Relaxed surfaces of Nb2NiSi2 (C2/m)

Miller indices refer to the conventional cell with roughly a = 9.4 Å, b = 3.7 Å, c = 9.1 Å, beta = 118.0°. A slab's termination, or an adsorbate's site, needn't be the most stable one. Unless it was free, the lattice is the bulk crystal's, which may come from another functional.

A (31-1) slab (20 Nb, 10 Ni and 20 Si atoms), relaxed in r2SCAN:
50
Lattice="7.3058 0 0 1.7037 8.098 0 0 0 25.7182" pbc="T T F"
Si 4.944 4.521 7.512
Si 5.358 0.921 7.644
Ni 7.103 5.102 7.583
Nb 2.641 5.511 7.925
Si 1.077 3.343 8.134
Nb 0.813 0.678 8.316
Si 7.934 7.018 8.339
Nb 5.202 7.112 8.288
Nb 3.454 2.444 8.496
Ni 6.209 2.817 8.541
Ni 4.511 4.886 9.768
Si 2.667 0.603 10.12
Nb 7.202 5.158 10.101
Si 2.399 4.201 10.155
Nb 5.423 0.45 10.403
Nb 2.493 6.87 10.486
Nb 0.717 2.185 10.73
Si 5.536 3.1 10.692
Si 5.272 6.703 10.924
Ni 3.48 2.415 11.142
Ni 1.693 4.71 12.185
Si 7.174 0.357 12.421
Si 6.952 3.953 12.537
Nb 4.425 4.872 12.537
Nb 2.654 0.221 12.812
Nb 7.025 6.617 12.906
Nb 5.253 1.966 13.181
Si 2.726 2.886 13.181
Si 2.504 6.481 13.297
Ni 0.68 2.128 13.533
Ni 6.198 4.423 14.576
Si 4.407 0.135 14.794
Si 4.142 3.738 15.026
Nb 1.655 4.653 14.989
Nb 8.889 8.066 15.233
Nb 4.256 6.388 15.315
Nb 2.476 1.68 15.617
Si 7.279 2.637 15.563
Si 7.012 6.235 15.598
Ni 5.167 1.952 15.951
Ni 3.47 4.022 17.177
Nb 6.225 4.394 17.222
Nb 1.559 6.16 17.403
Nb 6.18 7.824 17.431
Si 3.448 7.918 17.38
Si 1.295 3.495 17.584
Nb 7.038 1.327 17.793
Ni 2.576 1.736 18.135
Si 4.32 5.917 18.074
Si 4.735 2.317 18.206

A (20-1) slab (12 Nb, 6 Ni and 12 Si atoms), relaxed in r2SCAN:
30
Lattice="3.6853 0 0 1.8427 8.0675 0 0 0 28.4012" pbc="T T F"
Ni 1.843 5.267 7.543
Si 3.685 0.473 7.853
Si 3.685 4.154 8.189
Nb 3.685 6.898 8.538
Nb 1.843 2.182 8.622
Nb 1.843 5.032 10.105
Si 3.685 3.042 10.387
Nb 3.685 0.352 10.517
Si 3.685 6.593 11.109
Ni 1.843 2.313 11.415
Ni 3.685 4.612 12.128
Si 1.843 0.354 12.582
Si 1.843 3.898 13.11
Nb 1.843 6.595 13.181
Nb 3.685 1.947 13.497
Nb 3.685 4.719 14.904
Nb 1.843 0.071 15.22
Si 1.843 2.768 15.291
Si 1.843 6.313 15.819
Ni 3.685 2.054 16.273
Ni 1.843 4.354 16.986
Si 3.685 0.073 17.292
Nb 3.685 6.314 17.884
Si 3.685 3.624 18.014
Nb 1.843 1.635 18.296
Nb 1.843 4.485 19.779
Nb 1.843 7.836 19.863
Si 3.685 2.512 20.212
Si 3.685 6.193 20.548
Ni 1.843 1.4 20.858

A (001) slab (8 Nb, 4 Ni and 8 Si atoms), relaxed in r2SCAN:
20
Lattice="3.6853 0 0 1.8427 4.7766 0 0 0 29.8755" pbc="T T F"
Si 3.685 3.659 7.464
Ni 1.843 4.614 8.153
Nb 1.843 1.884 8.269
Si 3.685 1.17 9.926
Nb 3.685 3.804 10.125
Nb 1.843 1.859 11.728
Si 1.843 4.544 11.848
Nb 3.685 3.723 13.51
Ni 3.685 0.98 13.734
Si 1.843 1.981 14.425
Si 1.843 4.215 15.45
Ni 1.843 0.439 16.142
Nb 3.685 2.473 16.366
Si 1.843 1.653 18.027
Nb 1.843 4.337 18.148
Nb 3.685 2.392 19.751
Si 1.843 0.25 19.949
Nb 1.843 4.312 21.606
Ni 1.843 1.582 21.722
Si 3.685 2.537 22.411

A (112) slab (20 Nb, 10 Ni and 20 Si atoms), relaxed in r2SCAN:
50
Lattice="5.1197 0 0 -1.3622 11.6555 0 0 0 25.5725" pbc="T T F"
Si 1.358 2.076 7.38
Si 2.484 6.948 7.505
Ni 4.992 0.403 7.762
Nb 2.483 4.436 7.922
Nb 3.697 9.264 8.055
Ni -0.093 3.73 8.184
Si 1.109 8.712 8.315
Si 3.541 2.06 8.415
Nb -0.195 6.389 8.38
Nb 1.021 11.326 8.426
Si 3.803 11.226 9.765
Si 1.045 4.572 9.963
Nb 1.217 1.998 10.082
Nb 2.362 6.861 10.228
Ni 2.214 9.678 10.207
Ni 3.763 1.216 10.568
Nb 3.578 3.955 10.597
Nb -0.311 8.879 10.67
Si -0.253 6.266 10.954
Si 0.82 11.35 11.039
Si 2.515 8.706 12.161
Si -0.217 2.126 12.293
Nb 3.636 11.188 12.451
Nb 1.089 4.412 12.557
Ni 0.898 7.255 12.61
Nb 2.261 1.5 13.016
Ni 1.089 10.313 12.962
Nb 3.471 6.379 13.122
Si 3.567 3.786 13.279
Si -0.528 8.862 13.411
Si 1.168 6.218 14.534
Si 2.24 11.302 14.618
Nb 2.299 8.689 14.902
Nb -0.228 1.957 14.975
Ni -0.413 4.697 15.005
Nb -0.375 10.707 15.344
Ni -0.226 7.889 15.366
Nb 2.132 3.914 15.49
Si 2.305 1.34 15.609
Si 3.305 6.341 15.808
Nb 0.967 6.242 17.147
Si -0.191 3.853 17.157
Nb 2.182 11.179 17.192
Si 0.879 8.856 17.258
Ni 3.443 2.182 17.389
Nb 3.41 8.304 17.517
Nb 0.867 1.476 17.651
Ni 3.478 5.509 17.81
Si -0.497 10.619 18.068
Si 1.992 3.836 18.193

A (11-2) slab (16 Nb, 8 Ni and 16 Si atoms), relaxed in r2SCAN with the first 16 atoms held:
40
Lattice="5.1197 0 0 -1.5481 9.6564 0 0 0 25.8534" pbc="T T F"
Nb -0.126 7.796 10.77
Si 0.004 0.314 11.044
Nb -0.019 2.871 11.71
Ni 2.434 8.157 11.715
Nb 2.486 0.923 11.789
Ni 3.604 5.293 11.783
Si 2.463 3.48 12.455
Nb 1.045 5.655 12.728
Si 3.869 7.029 13.125
Si 0.843 8.318 13.241
Nb 0.096 0.037 13.638
Si 3.797 2.211 13.911
Ni 2.656 0.398 14.583
Nb 3.774 4.768 14.577
Nb 1.16 2.821 14.656
Ni 2.278 7.191 14.65
Si 1.654 3.045 7.436
Si 3.478 4.493 7.495
Nb 1.2 5.874 8.048
Si -0.175 8.222 8.127
Ni 3.765 6.342 8.697
Ni -0.107 3.452 8.773
Nb 1.339 0.988 8.983
Nb 2.271 8.678 9.06
Si 3.841 1.607 9.349
Nb 2.424 3.773 9.919
Si 0.053 5.126 10.246
Si 2.199 6.408 10.368
Si 1.204 5.336 15.308
Nb -0.272 7.56 15.592
Si 2.497 8.94 15.973
Si 1.097 0.556 16.117
Nb 3.855 1.89 16.503
Si 2.429 4.036 17.057
Nb -0.187 4.681 17.31
Nb 2.497 6.678 17.284
Ni 1.158 2.209 17.532
Ni 0.963 9.193 17.667
Si -0.1 7.131 18.214
Nb 3.547 9.359 18.228

A (311) slab (24 Nb, 12 Ni and 24 Si atoms), relaxed in r2SCAN:
60
Lattice="7.3058 0 0 -0.0251 9.8469 0 0 0 25.5061" pbc="T T F"
Nb 6.398 2.782 7.622
Si 0.557 4.983 7.589
Si 3.902 3.612 7.712
Si 6.397 7.981 7.666
Nb 3.723 8.166 7.729
Si 5.471 0.303 7.766
Ni 1.719 3.041 7.883
Ni 2.73 5.597 7.886
Nb 0.795 0.085 8.339
Nb 5.447 5.699 8.373
Nb 3.501 1.377 9.213
Nb 0.777 6.98 9.422
Ni 6.21 1.333 9.774
Si 0.959 2.243 9.769
Si 5.241 3.45 9.812
Ni 0.03 4.331 9.781
Si 3.503 6.656 9.774
Si 2.6 8.84 9.9
Nb 2.71 4.269 10.243
Nb 5.369 8.522 10.153
Nb 0.727 0.008 11.318
Nb 5.303 5.616 11.412
Ni 3.441 0.005 11.728
Si 2.452 2.066 11.736
Si 0.777 5.3 11.669
Si 5.491 0.823 11.786
Ni 4.507 2.905 11.812
Si 7.133 7.452 11.856
Nb 7.221 2.893 12.182
Nb 2.592 7.158 12.154
Nb 5.221 8.482 13.324
Nb 2.544 4.217 13.352
Si 6.976 0.706 13.72
Si 5.309 3.923 13.65
Ni 0.629 8.47 13.694
Ni 1.72 1.523 13.779
Si 4.359 6.075 13.837
Si 2.684 9.309 13.77
Nb 7.139 5.759 14.094
Nb 4.434 1.521 14.188
Nb 2.426 7.106 15.263
Nb 7.072 2.854 15.353
Si 2.536 2.535 15.606
Ni 6.257 0.195 15.732
Si 1.633 4.72 15.732
Ni 5.106 7.044 15.725
Si 7.201 7.925 15.694
Si 4.177 9.132 15.738
Nb 4.359 4.396 16.084
Nb 1.66 0.151 16.293
Nb 6.995 5.676 17.133
Nb 4.366 1.443 17.167
Ni 2.406 5.778 17.62
Ni 3.417 8.334 17.623
Si 6.996 1.225 17.74
Nb 1.413 3.209 17.777
Si 6.044 3.394 17.84
Si 1.234 7.763 17.794
Si 4.579 6.392 17.917
Nb 6.044 8.593 17.884
